Relaxed structures: amorphous Ge10Te75Se15

A learned potential made each cell by melting and quenching, and DFT then relaxed it at 0 K.

A cell of the glass, with its volume free (10 Ge, 15 Se and 75 Te atoms), relaxed in r2SCAN+rVV10:
100
Lattice="15.26 0 0 0 15.26 0 0 0 15.26" pbc="T T T"
Te 4.705 6.699 0.052
Te 12.7 10.253 0.204
Te 14.773 0.626 0.327
Te 6.497 13.054 0.265
Te 8.651 1.753 0.419
Te 10.148 6.789 0.368
Se 13.756 13.533 0.579
Te 4.048 11.326 0.668
Ge 12.348 1.436 0.811
Se 1.678 9.862 0.782
Se 12.232 3.844 0.903
Te 8.646 11.287 1.238
Te 6.604 4.628 1.272
Te 3.496 0.163 1.746
Te 10.785 9.197 1.925
Te 8.375 6.32 2.495
Ge 13.912 10.409 2.547
Te 6.13 14.88 2.48
Te 0.953 2.941 2.649
Te 2.3 5.325 2.737
Se 0.736 11.606 2.76
Se 11.576 0.466 2.917
Ge 13.183 13.952 2.871
Te 14.753 8.013 3.185
Te 4.905 10.964 3.27
Te 12.155 11.798 3.947
Te 8.763 13.089 4.04
Se 15.189 14.622 4.01
Te 5.032 2.108 4.113
Te 4.335 7.911 4.095
Te 13.857 3.312 4.158
Te 10.29 3.952 4.392
Te 12.469 7.009 4.462
Se 4.054 5.337 4.691
Te 4.029 13.248 4.743
Te 8.941 1.627 5.114
Te 0.894 10.431 5.135
Te 8.269 10.61 5.203
Ge 14.136 1.007 5.36
Te 3.1 0.975 5.771
Se 12.155 0.08 6.316
Te 6.691 2.737 6.355
Te 9.992 5.671 6.466
Te 13.998 5.827 6.458
Te 3.979 9.078 6.534
Te 1.931 12.597 6.551
Te 8.04 14.174 6.682
Te 13.124 9.95 6.861
Te 1.978 4.86 7.042
Se 0.143 1.25 7.387
Te 9.698 11.464 7.508
Te 6.652 6.151 7.551
Te 5.81 12.777 7.602
Te 6.518 8.908 7.655
Te 3.852 2.873 7.757
Te 14.935 8.208 7.821
Te 10.791 8.934 8.076
Ge 13.514 0.069 8.283
Te 11.469 3.377 8.483
Se 14.052 13.042 8.672
Te 8.8 2.984 9.147
Te 0.166 4.306 9.18
Te 4.61 5.701 9.407
Te 2.8 14.199 9.533
Te 8.52 0.284 9.831
Te 7.242 12.193 10.02
Te 5.791 1.067 10.238
Te 12.381 1.313 10.231
Ge 0.598 13.108 10.286
Te 1.119 10.554 10.482
Te 0.314 6.543 10.837
Te 8.469 8.908 10.767
Te 2.604 1.478 10.944
Te 11.568 12.723 10.893
Te 12.152 6.619 10.991
Te 12.294 10.036 11.105
Te 9.364 6.29 11.237
Se 4.442 9.39 11.405
Te 6.175 5.583 11.715
Te 5.225 11.893 11.922
Ge 6.316 8.168 12.159
Se 10.642 3.445 12.527
Te 3.094 4.096 12.548
Te 14.964 14.19 12.458
Te 14.67 9.99 12.575
Te 9.263 12.724 12.638
Te 5.929 14.984 12.748
Se 14.419 3.16 12.947
Ge 0.713 4.969 12.916
Ge 3.399 0.405 13.222
Se 12.637 6.637 13.505
Ge 12.475 4.239 13.811
Te 9.147 10.285 13.852
Te 1.971 13.551 13.895
Te 2.371 8.181 14.087
Te 8.718 4.167 14.175
Te 10.595 0.283 14.491
Se 6.518 8.37 14.56
Te 3.435 2.299 15.052
Te 0.583 6.335 15.147

A cell of the glass, with its volume free (10 Ge, 15 Se and 75 Te atoms), relaxed in r2SCAN+rVV10:
100
Lattice="15.2123 0 0 0 15.2123 0 0 0 15.2123" pbc="T T T"
Te 12.454 1.162 0.082
Te 13.244 4.776 0.116
Te 13.452 7.56 0.191
Te 14.128 11.002 0.58
Te 4.838 13.705 0.754
Te 8.562 0.476 1.085
Te 7.078 6.65 1.219
Se 5.014 1.047 1.318
Te 2.644 1.965 1.427
Te 1.33 6.101 1.737
Te 7.485 12.643 1.875
Se 3.283 7.708 1.96
Te 6.617 9.334 2.047
Te 11.049 15.147 2.357
Te 10.85 5.064 2.512
Te 10.406 11.679 2.539
Te 2.793 12.84 2.553
Te 10.984 8.927 2.824
Te 14.735 11.426 3.285
Te 13.174 3.619 3.448
Te 14.883 7.605 3.393
Te 7.328 3.669 3.52
Te 14.006 14.119 3.726
Te 5.613 5.704 4.282
Te 6.995 14.908 4.396
Te 3.158 3.872 4.595
Te 7.606 8.834 4.661
Te 3.042 14.484 4.747
Te 0.703 2.345 4.994
Te 9.583 5.152 4.973
Te 3.317 9.202 4.985
Te 8.333 11.494 5.03
Se 12.004 2.217 5.195
Se 10.066 14.222 5.153
Te 11.892 9.771 5.373
Ge 6.609 2.023 5.519
Te 1.22 7.452 5.655
Te 12.407 13.487 5.933
Te 5.245 13.555 6.125
Te 12.039 6.223 6.169
Ge 4.19 2.103 6.335
Te 0.559 11.881 6.689
Se 8.471 1.899 7.043
Ge 12.603 3.729 6.951
Te 0.007 3.975 7.119
Te 5.594 6.29 7.238
Te 10.284 8.506 7.223
Te 4.107 9.566 7.558
Te 8.395 10.876 7.893
Te 14.363 9.968 8.2
Te 0.848 14.764 8.22
Te 5.125 3.745 8.399
Te 2.853 11.971 8.403
Ge 7.774 3.415 8.706
Te 10.81 12.026 8.719
Te 8.765 5.873 8.831
Se 11.669 2.941 8.999
Te 13.325 14.692 9.028
Te 1.71 1.998 9.329
Te 13.221 6.662 9.317
Se 5.462 0.604 9.362
Ge 11.106 5.112 9.85
Te 10.149 14.485 9.77
Te 5.302 6.922 10.236
Se 2.826 7.666 10.188
Te 7.349 13.058 10.584
Ge 3.555 0.914 10.831
Te 15.145 10.611 10.752
Se 8.433 2.596 10.856
Te 7.129 9.033 10.915
Te 4.758 11.823 10.937
Ge 6.515 1.313 11.416
Te 14.684 3.281 11.383
Te 13.926 14.365 11.794
Se 9.292 10.787 11.864
Te 13.954 7.238 12.001
Te 12.902 11.595 12.046
Te 11.18 8.963 12.1
Te 3.247 13.845 12.147
Se 10.839 4.787 12.184
Se 4.646 2.511 12.296
Ge 2.279 6.776 12.359
Ge 13.139 4.862 12.717
Se 7.582 5.559 12.663
Te 11.463 0.145 12.788
Te 1.521 4.317 12.907
Te 7.358 14.528 12.908
Se 4.252 6.449 13.689
Se 1.403 8.596 13.686
Te 7.55 7.911 13.845
Te 1.514 1.116 14.255
Te 8.268 11.466 14.345
Te 7.151 3.992 14.608
Te 1.261 11.903 14.61
Te 10.651 7.92 14.674
Te 4.933 10.449 14.723
Te 9.697 2.684 14.851
Ge 3.453 8.37 14.87
Te 10.878 12.096 14.985
Te 15.068 14.323 15.159

A cell of the glass, with its volume free (10 Ge, 15 Se and 75 Te atoms), relaxed in r2SCAN+rVV10:
100
Lattice="15.1742 0 0 0 15.1742 0 0 0 15.1742" pbc="T T T"
Te 13.901 11.081 0.305
Se 14.278 0.773 0.402
Te 10.271 0.61 0.481
Te 13.675 4.901 0.607
Te 1.059 7.393 0.743
Te 2.932 9.499 0.658
Se 10.334 12.876 0.812
Te 2.595 13.261 0.887
Te 7.291 3.352 1.011
Te 4.168 4.674 1.607
Te 10.083 6.472 1.612
Te 8.351 8.613 1.634
Se 6.674 11.53 1.655
Ge 12.496 1.074 1.926
Te 11.583 10.602 2.158
Te 4.502 14.651 2.298
Ge 8.642 12.717 2.427
Te 1.169 2.14 2.801
Te 12.28 3.586 2.766
Te 0.226 14.012 2.789
Te 12.748 8.085 2.973
Te 1.972 4.779 3.317
Ge 5.272 12.379 3.427
Se 8.134 14.865 3.377
Te 8.084 4.477 3.566
Te 15.144 9.391 3.636
Se 12.816 14.756 3.683
Se 3.558 10.791 3.766
Te 4.983 7.832 3.858
Te 9.329 10.89 4.247
Te 5.444 5.099 4.293
Se 4.877 1.706 4.913
Ge 2.47 1.451 4.95
Te 13.916 11.385 5.126
Te 1.883 14.064 5.164
Te 11.191 2.404 5.429
Te 14.282 5.202 5.463
Ge 8.002 13.961 5.587
Se 6.138 12.488 5.652
Te 11.048 5.301 5.891
Te 10.813 8.46 6.102
Te 10.267 12.743 6.129
Te 13.977 2.487 6.156
Te 6.179 8.568 6.218
Te 2.474 10.707 6.385
Te 8.33 5.371 6.585
Se 1.714 2.722 6.853
Se 2.767 6.706 6.926
Ge 5.261 1.21 7.22
Te 14.588 14.512 7.201
Te 12.937 9.962 7.254
Ge 3.91 8.765 7.431
Te 7.762 0.546 7.463
Se 14.109 6.31 7.764
Te 3.472 14.565 7.884
Te 11.955 15.07 8.281
Se 5.115 3.24 8.482
Te 9.324 8.931 8.5
Ge 1.27 0.948 8.612
Ge 1.136 6.537 8.626
Te 0.576 10.559 8.64
Te 9.492 3.829 8.812
Te 7.368 11.873 9.466
Se 4.37 9.009 9.74
Ge 7.075 3.653 9.81
Te 1.747 4.395 10.037
Te 6.337 6.178 10.043
Te 10.841 7.182 10.033
Te 4.668 11.633 10.045
Te 13.086 2.73 10.097
Te 11.259 13.181 10.168
Te 1.383 12.648 10.448
Te 0.619 8.305 10.524
Te 4.866 14.678 11.138
Te 12.243 9.28 11.307
Te 8.001 9.809 11.307
Te 10.084 2.604 11.489
Te 14.147 0.676 11.607
Se 7.419 2.255 11.694
Te 12.93 4.95 11.826
Te 2.134 0.459 11.865
Te 0.532 5.658 12.125
Se 10.201 10.705 12.282
Te 4.852 6.08 12.406
Te 11.071 14.859 12.543
Te 8.44 13.756 12.638
Te 1.275 11.283 12.791
Te 8.702 6.841 12.913
Te 13.061 12.187 13
Te 4.92 3.391 13.153
Te 3.719 9.803 13.243
Te 5.406 13.187 13.367
Te 13.589 2.738 13.982
Te 11.04 7.362 14.296
Te 14.369 8.567 14.255
Te 2.469 3.85 14.456
Te 2.537 0.819 14.586
Te 6.705 7.527 14.808
Te 7.039 14.923 14.8
Te 9.703 3.36 14.958

A cell of the glass, with its volume free (10 Ge, 15 Se and 75 Te atoms), relaxed in r2SCAN+rVV10:
100
Lattice="15.1413 0 0 0 15.1413 0 0 0 15.1413" pbc="T T T"
Ge 6.627 3.148 0.148
Te 5.158 13.577 0.456
Te 0.087 6.287 0.58
Se 10.483 14.063 0.577
Ge 3.33 1.46 0.736
Ge 12.747 13.301 0.971
Te 10.683 8.184 1.118
Te 13.91 3.248 1.168
Te 11.165 3.255 1.225
Ge 7.159 10.117 1.255
Se 2.064 3.408 1.391
Se 5.788 4.95 1.441
Se 1.466 11.732 1.426
Se 7.878 1.687 1.544
Te 8.195 6.33 1.492
Te 12.987 10.785 1.592
Te 4.775 10.852 1.993
Te 4.303 8.067 2.696
Se 4.144 0.903 2.914
Te 11.033 0.883 2.936
Te 13.146 7.296 2.855
Te 13.587 14.805 2.968
Te 1.297 13.437 3.292
Te 8.657 9.8 3.359
Te 6.849 13.726 3.417
Ge 2.779 2.782 3.564
Te 0.624 6.405 3.666
Te 6.878 2.484 3.907
Te 13.741 11.107 4.275
Te 13.973 3.91 4.472
Te 3.788 4.842 4.762
Te 8.952 4.084 4.898
Ge 7.677 11.719 4.859
Te 7.884 6.631 5.043
Te 12.39 8.799 5.145
Te 3.152 12.303 5.243
Te 8.383 0.066 5.286
Te 0.993 1.91 5.292
Te 11.906 2.077 5.404
Te 4.444 8.454 5.567
Te 1.983 9.736 5.757
Te 9.828 12.723 5.907
Te 15.097 7.019 6.567
Te 3.455 0.917 6.685
Te 5.106 3.236 6.708
Te 12.951 14.515 6.693
Te 5.778 11.271 6.791
Te 10.974 5.907 7.157
Te 14.479 12.162 7.642
Te 6.798 6.505 7.668
Te 1.747 13.586 7.869
Te 9.159 9.715 7.996
Te 6.408 13.792 8.006
Te 1.716 5.633 8.219
Te 0.767 2.969 8.373
Ge 9.171 7.127 8.609
Te 11.785 10.461 8.618
Te 11.103 14.705 8.71
Te 13.065 6.183 8.948
Te 2.915 9 8.937
Te 6.137 1.925 9.639
Te 13.368 3.055 9.609
Se 8.186 3.52 9.653
Te 0.444 8.952 10.197
Te 5.207 12.975 10.401
Te 1.08 14.916 10.382
Te 12.947 0.343 10.617
Te 4.034 3.838 10.568
Te 7.56 10.291 10.605
Te 5.938 5.942 10.762
Se 9.326 6.861 10.98
Te 3.788 0.107 11.068
Te 12.337 9.193 11.096
Te 0.67 11.711 11.112
Ge 11.488 5.775 11.171
Te 4.348 8.125 11.258
Te 9.482 12.125 11.323
Ge 8.788 2.912 11.871
Se 11.096 3.502 11.996
Te 1.978 5.587 12.095
Te 8.526 0.341 12.153
Te 13.323 11.54 12.637
Te 1.474 2.879 12.879
Te 2.86 11.578 12.868
Se 6.316 10.648 13.148
Te 13.107 6.643 13.16
Te 11.1 14.961 13.193
Te 10.347 10.442 13.359
Te 14 2.661 13.468
Se 7.655 4.296 13.461
Se 13.903 13.874 14.122
Se 4.909 1.957 14.159
Te 3.86 5.508 14.221
Te 10.763 5.963 14.599
Te 8.03 11.913 14.578
Te 7.154 8.107 14.697
Te 3.686 8.18 14.858
Se 1.092 8.529 14.928
Se 1.601 0.079 14.955
Ge 2.705 13.104 15.021

A cell of the glass, with its volume free (10 Ge, 15 Se and 75 Te atoms), relaxed in r2SCAN+rVV10:
100
Lattice="15.3488 0 0 0 15.3488 0 0 0 15.3488" pbc="T T T"
Te 3.486 2.795 0.203
Te 7.639 15.243 0.638
Se 6.269 6.583 0.698
Te 9.802 12.232 0.712
Te 14.288 7.855 0.785
Ge 8.494 9.986 0.801
Te 10.208 1.171 0.907
Te 2.17 14.459 1.077
Te 14.085 11.851 1.201
Te 0.891 3.151 1.441
Ge 7.56 4.638 1.371
Se 6.368 10.174 1.826
Te 12.999 2.687 1.932
Te 12.844 14.174 1.991
Te 4.469 0.087 2.171
Se 9.473 8.292 2.17
Te 2.081 6.391 2.254
Se 3.312 8.713 2.436
Te 9.728 5.041 2.777
Se 6.388 3.214 2.907
Te 1.523 10.37 3.118
Te 0.811 1.208 3.435
Se 5.229 13.242 3.351
Ge 7.556 8.886 3.474
Te 9.842 0.682 3.626
Te 13.589 5.594 3.674
Ge 8.573 3.027 3.933
Te 12.348 10.433 4.074
Se 2.906 5.163 4.279
Se 6.263 7.118 4.339
Te 11.574 13.292 4.31
Te 3.121 1.358 5.007
Se 8.182 10.625 4.955
Se 15.297 13.786 5.008
Te 13.81 8.018 5.061
Te 6.781 14.1 5.132
Te 11.743 4.336 5.41
Te 4.502 8.671 5.528
Te 12.974 1.899 5.588
Ge 10.341 10.003 5.752
Te 1.673 10.419 5.925
Te 2.225 13.171 5.939
Te 10.626 7.43 6.236
Te 1.548 6.021 6.369
Te 8.545 3.129 6.562
Te 9.181 0.399 6.817
Te 13.733 13.469 7.143
Te 8.116 6.735 7.243
Te 5.254 1.705 7.499
Te 14.771 2.798 7.525
Te 5.422 14.282 7.599
Te 2.478 2.082 7.696
Te 13.836 10.535 7.72
Te 9.785 11.692 7.681
Te 3.662 5.354 7.962
Te 4.759 8.009 8.191
Te 13.254 7.666 8.581
Te 11.307 0.47 8.657
Te 0.325 14.219 9.066
Te 11.089 4.525 9.398
Te 11.989 11.676 9.397
Te 0.439 6.959 9.534
Te 6.258 11.273 9.502
Ge 8.911 6.016 9.662
Se 7.778 2.131 9.834
Te 14.521 1.264 9.924
Te 1.852 9.375 9.912
Te 7.609 13.607 10.045
Ge 10.066 2.233 10.133
Te 3.429 14.446 10.484
Te 9.633 8.344 10.655
Te 6.864 4.696 10.756
Te 3.877 2.501 10.863
Te 3.903 11.77 11.124
Te 12.254 7.993 11.258
Te 15.04 10.411 11.434
Te 13.634 4.313 11.496
Te 2.53 4.686 11.873
Te 5.787 7.154 11.958
Te 8.854 12.743 12.448
Se 10.423 1.78 12.469
Te 11.537 14.152 12.739
Se 12.339 11.701 12.886
Te 3.57 0.439 13.01
Ge 12.689 2.354 12.989
Te 1.23 12.15 12.953
Te 14.159 0.253 13.264
Te 7.095 14.773 13.346
Te 0.23 4.139 13.58
Te 9.499 5.577 13.739
Se 8.308 9.353 13.897
Ge 7.434 7.128 13.979
Te 4.204 5.12 14.133
Te 0.97 7.955 14.267
Te 8.064 3.366 14.5
Se 3.548 13.384 14.508
Te 2.264 10.3 14.848
Te 11.877 8.452 14.896
Te 12.769 4.108 14.971
Ge 11.97 11.066 15.163

A cell of the glass, with its volume free (10 Ge, 15 Se and 75 Te atoms), relaxed in r2SCAN+rVV10:
100
Lattice="15.2853 0 0 0 15.2853 0 0 0 15.2853" pbc="T T T"
Ge 7.637 9.512 0.147
Ge 4.069 10.54 0.193
Te 10.162 5.889 0.368
Te 2.129 0.715 0.54
Ge 6.504 13.139 0.597
Se 9.352 2.024 0.834
Te 3.956 5.459 0.75
Te 7.465 5.482 0.79
Te 11.384 11.39 0.815
Te 0.593 3.018 1.248
Te 2.055 9.265 1.286
Te 13.997 10.519 1.305
Te 0.863 13.719 1.305
Te 12.053 13.926 1.744
Te 15.15 6.548 1.794
Te 11.049 3.683 1.942
Se 4.941 11.943 1.916
Se 8.302 9.286 2.424
Te 5.081 1.804 2.486
Te 7.824 14.505 2.462
Ge 7.314 7.137 2.819
Te 2.325 4.391 2.879
Te 11.431 7.762 3.371
Te 13.098 5.584 3.494
Se 5.026 7.285 3.612
Te 12.951 1.181 3.807
Se 8.817 12.513 3.805
Ge 5.454 14.759 3.866
Te 2.742 9.58 3.977
Te 13.87 9.714 3.975
Te 6.897 3.173 4.066
Ge 10.898 13.702 4.083
Te 0.763 11.44 4.595
Se 10.64 0.701 4.801
Te 1.511 0.844 4.936
Se 8.271 6.428 4.91
Ge 5.977 6.383 5.623
Te 5.354 11.514 5.604
Se 12.264 12.516 5.644
Te 14.439 14.786 5.616
Te 7.051 0.604 5.777
Te 0.707 3.295 5.876
Se 5.233 4.117 5.916
Te 9.322 9.774 6.011
Te 3.473 13.537 5.954
Te 11.448 7.956 6.303
Te 0.64 7.075 6.403
Te 7.421 13.056 6.713
Te 13.617 5.664 7.226
Te 10.578 3.827 7.256
Te 0.167 10.03 7.511
Te 10.658 11.683 7.536
Te 3.563 8.943 7.555
Se 5.814 7.634 7.652
Te 15.249 12.781 8.35
Te 1.621 3.152 8.494
Te 3.716 4.992 8.487
Te 2.658 13.326 8.623
Te 8.961 5.587 8.655
Te 5.182 0.727 8.76
Ge 1.99 7.084 8.775
Te 11.894 2.267 9.142
Te 7.266 2.638 9.181
Te 10.715 7.735 9.286
Te 6.438 12.469 9.339
Te 10.405 15.22 9.373
Te 8.627 10.502 9.724
Te 14.251 4.94 9.822
Te 15.187 8.867 10.15
Te 12.319 12.714 10.515
Te 15.007 0.1 10.849
Te 5.969 8.96 10.96
Te 6.004 4.073 11.142
Te 12.789 9.927 11.162
Te 4.507 0.299 11.389
Te 12.279 6.362 11.417
Ge 8.698 0.665 11.511
Te 9.993 11.871 11.724
Te 3.507 7.866 11.812
Te 2.07 10.237 11.968
Te 6.52 13.747 12.073
Te 2.486 4.224 12.181
Te 7.485 7.009 12.185
Te 9.982 3.192 12.252
Te 1.518 13.879 12.378
Te 14.407 2.228 12.522
Te 0.946 6.134 13.328
Te 7.4 3.174 13.445
Se 9.787 14.693 13.445
Se 3.808 11.696 13.461
Te 9.313 8.495 13.702
Te 13.631 5.18 13.804
Ge 10.61 1.457 14.195
Te 14.927 12.917 14.162
Te 4.061 3.298 14.424
Se 5.797 14.862 14.481
Se 8.033 11.759 14.711
Te 13.166 1.262 14.763
Se 5.478 8.627 15.096
Te 13.592 7.889 15.174
